Relaxed crystal structures

NiNb4Se8 (P63/mmc), relaxed in r2SCAN:
{"group": "P6_3/mmc", "cell": {"a": 6.968, "c": 12.617}, "sites": [["Ni", "2a", 0, 0, 0], ["Nb", "2b", 0, 0, 0.25], ["Nb", "6h", 0.4906, 0.9812, 0.25], ["Se", "4f", "1/3", "2/3", 0.1128], ["Se", "12k", 0.1676, 0.3352, 0.62]]}

InNbW3Se8 (P63/mmc), relaxed in r2SCAN:
{"group": "P6_3/mmc", "cell": {"a": 6.732, "c": 16.726}, "sites": [["In", "2a", 0, 0, 0], ["Nb", "2b", 0, 0, 0.25], ["W", "6h", 0.4984, 0.9968, 0.25], ["Se", "4f", "1/3", "2/3", 0.1511], ["Se", "12k", 0.1701, 0.3402, 0.6509]]}

AgTaW3S8 (P63/mmc), relaxed in r2SCAN:
{"group": "P6_3/mmc", "cell": {"a": 6.459, "c": 14.063}, "sites": [["Ag", "2a", 0, 0, 0], ["Ta", "2b", 0, 0, 0.25], ["W", "6h", 0.4984, 0.9968, 0.25], ["S", "4f", "1/3", "2/3", 0.1397], ["S", "12k", 0.1701, 0.3402, 0.6392]]}

NaTaW3S8 (P63/mmc), relaxed in r2SCAN:
{"group": "P6_3/mmc", "cell": {"a": 6.449, "c": 14.911}, "sites": [["Na", "2a", 0, 0, 0], ["Ta", "2b", 0, 0, 0.25], ["W", "6h", 0.4985, 0.997, 0.25], ["S", "4f", "1/3", "2/3", 0.146], ["S", "12k", 0.1696, 0.3392, 0.6454]]}

LiTaW3S8 (P63/mmc), relaxed in r2SCAN:
{"group": "P6_3/mmc", "cell": {"a": 6.446, "c": 13.3}, "sites": [["Li", "2a", 0, 0, 0], ["Ta", "2b", 0, 0, 0.25], ["W", "6h", 0.498, 0.996, 0.25], ["S", "4f", "1/3", "2/3", 0.1333], ["S", "12k", 0.1696, 0.3392, 0.6326]]}

CuTaW3S8 (P63/mmc), relaxed in r2SCAN:
{"group": "P6_3/mmc", "cell": {"a": 6.463, "c": 12.605}, "sites": [["Cu", "2a", 0, 0, 0], ["Ta", "2b", 0, 0, 0.25], ["W", "6h", 0.4982, 0.9964, 0.25], ["S", "4f", "1/3", "2/3", 0.1273], ["S", "12k", 0.1703, 0.3406, 0.626]]}

LiTaMo3S8 (P63/mmc), relaxed in r2SCAN:
{"group": "P6_3/mmc", "cell": {"a": 6.459, "c": 13.266}, "sites": [["Li", "2a", 0, 0, 0], ["Ta", "2b", 0, 0, 0.25], ["Mo", "6h", 0.4978, 0.9956, 0.25], ["S", "4f", "1/3", "2/3", 0.1338], ["S", "12k", 0.1691, 0.3382, 0.6326]]}

LiTaW3Se2S6 (P63/mmc), relaxed in r2SCAN:
{"group": "P6_3/mmc", "cell": {"a": 6.509, "c": 13.349}, "sites": [["Li", "2a", 0, 0, 0], ["Ta", "2b", 0, 0, 0.25], ["W", "6h", 0.5012, 0.0024, 0.25], ["Se", "4f", "1/3", "2/3", 0.1243], ["S", "12k", 0.1691, 0.3382, 0.6336]]}

LiVW3S8 (P63/mmc), relaxed in r2SCAN:
{"group": "P6_3/mmc", "cell": {"a": 6.381, "c": 13.342}, "sites": [["Li", "2a", 0, 0, 0], ["V", "2b", 0, 0, 0.25], ["W", "6h", 0.4982, 0.9964, 0.25], ["S", "4f", "1/3", "2/3", 0.1327], ["S", "12k", 0.1645, 0.329, 0.636]]}

LiHfW3S8 (P63/mmc), relaxed in r2SCAN:
{"group": "P6_3/mmc", "cell": {"a": 6.563, "c": 13}, "sites": [["Li", "2a", 0, 0, 0], ["Hf", "2b", 0, 0, 0.25], ["W", "6h", 0.499, 0.998, 0.25], ["S", "4f", "1/3", "2/3", 0.133], ["S", "12k", 0.1726, 0.3452, 0.6305]]}

LiNbW3S8 (P63/mmc), relaxed in r2SCAN:
{"group": "P6_3/mmc", "cell": {"a": 6.451, "c": 13.274}, "sites": [["Li", "2a", 0, 0, 0], ["Nb", "2b", 0, 0, 0.25], ["W", "6h", 0.4985, 0.997, 0.25], ["S", "4f", "1/3", "2/3", 0.1334], ["S", "12k", 0.1702, 0.3404, 0.6323]]}

LiTaW3Te2S6 (P63/mmc), relaxed in r2SCAN:
{"group": "P6_3/mmc", "cell": {"a": 6.618, "c": 13.575}, "sites": [["Li", "2a", 0, 0, 0], ["Ta", "2b", 0, 0, 0.25], ["W", "6h", 0.5056, 0.0112, 0.25], ["Te", "4f", "1/3", "2/3", 0.1135], ["S", "12k", 0.168, 0.336, 0.6362]]}
